Relaxed structures: AlAs0.9375Sb0.0625/GaAs0.875Sb0.125 on InP(001)

Each layer is strained to the substrate's lattice, and an alloy is one quasirandom cell.

A superlattice of the two layers (Al24As44Ga24Sb4), relaxed in r2SCAN:
96
Lattice="8.3226 0 0 0 8.3226 0 0 0 33.1694" pbc="T T T"
Al 0.001 4.175 0.712
Al 4.16 4.168 0.686
Al 4.138 8.318 0.723
Al 0.024 8.308 0.751
As 2.09 4.172 2.068
As 6.233 4.171 2.061
As 2.091 8.313 2.114
As 6.233 8.313 2.07
Al 2.093 2.09 3.434
Al 6.23 2.082 3.419
Al 6.236 6.241 3.446
Al 2.088 6.233 3.462
As 4.165 2.085 4.813
As 8.32 2.084 4.758
As 4.165 6.238 4.83
As 8.319 6.239 4.81
Al 0 0.026 6.14
Al 8.321 4.135 6.144
Al 4.162 0.004 6.184
Al 4.164 4.158 6.189
As 2.059 0.022 7.527
As 6.264 0.022 7.527
As 2.059 4.14 7.528
As 6.264 4.139 7.527
Al 6.344 6.24 8.848
Al 2.071 2.081 8.936
Al 6.252 2.083 8.932
Al 1.979 6.242 8.854
As 4.165 2.085 10.305
As 8.319 2.084 10.314
Sb 4.165 6.238 10.314
As 8.319 6.239 10.32
Al 8.314 0.009 11.685
Al 8.321 4.152 11.701
Al 4.171 0.103 11.767
Al 4.163 4.059 11.783
As 2.06 0.021 13.062
As 6.264 0.022 13.11
As 2.059 4.14 13.108
As 6.264 4.14 13.116
Al 2.081 6.266 14.42
Al 2.053 2.056 14.462
Al 6.269 2.079 14.5
Al 6.243 6.243 14.459
As 4.141 2.062 15.804
As 0.021 6.26 15.803
As 4.141 6.261 15.791
As 0.02 2.063 15.857
Ga 4.067 4.164 17.138
Ga 0.092 4.175 17.165
Ga 0.009 8.31 17.237
Ga 4.153 8.319 17.215
As 2.089 4.169 18.606
Sb 6.232 4.172 18.601
As 2.088 8.315 18.609
As 6.235 8.315 18.605
Ga 6.232 1.993 20.04
Ga 2.089 2.075 19.977
Ga 2.085 6.248 19.996
Ga 6.236 6.333 20.066
As 0.011 2.064 21.35
As 4.149 2.063 21.397
As 0.012 6.258 21.395
As 4.147 6.26 21.409
Ga 0.015 0.024 22.744
Ga 0 4.137 22.724
Ga 4.144 0.002 22.787
Ga 4.162 4.16 22.759
As 2.059 0.018 24.121
As 6.262 0.014 24.121
As 2.062 4.146 24.117
As 6.262 4.145 24.117
Ga 1.994 6.257 25.441
Ga 2.072 2.067 25.513
Ga 6.25 2.081 25.529
Ga 6.337 6.24 25.463
As 0.015 2.069 26.903
As 4.145 2.062 26.9
Sb 4.15 6.249 26.911
As 0.02 6.255 26.904
Ga 0.084 4.156 28.249
Ga 0.006 0.009 28.321
Ga 4.062 4.057 28.328
Ga 4.158 0.092 28.394
As 2.064 0.022 29.736
As 6.259 0.027 29.741
As 2.055 4.138 29.741
Sb 6.255 4.143 29.741
Ga 2.05 2.072 31.142
Ga 2.079 6.25 31.098
Ga 6.27 1.993 31.219
Ga 6.24 6.337 31.17
As 4.143 2.063 32.524
As 0.016 6.262 32.52
As 4.142 6.262 32.509
As 0.019 2.061 32.58
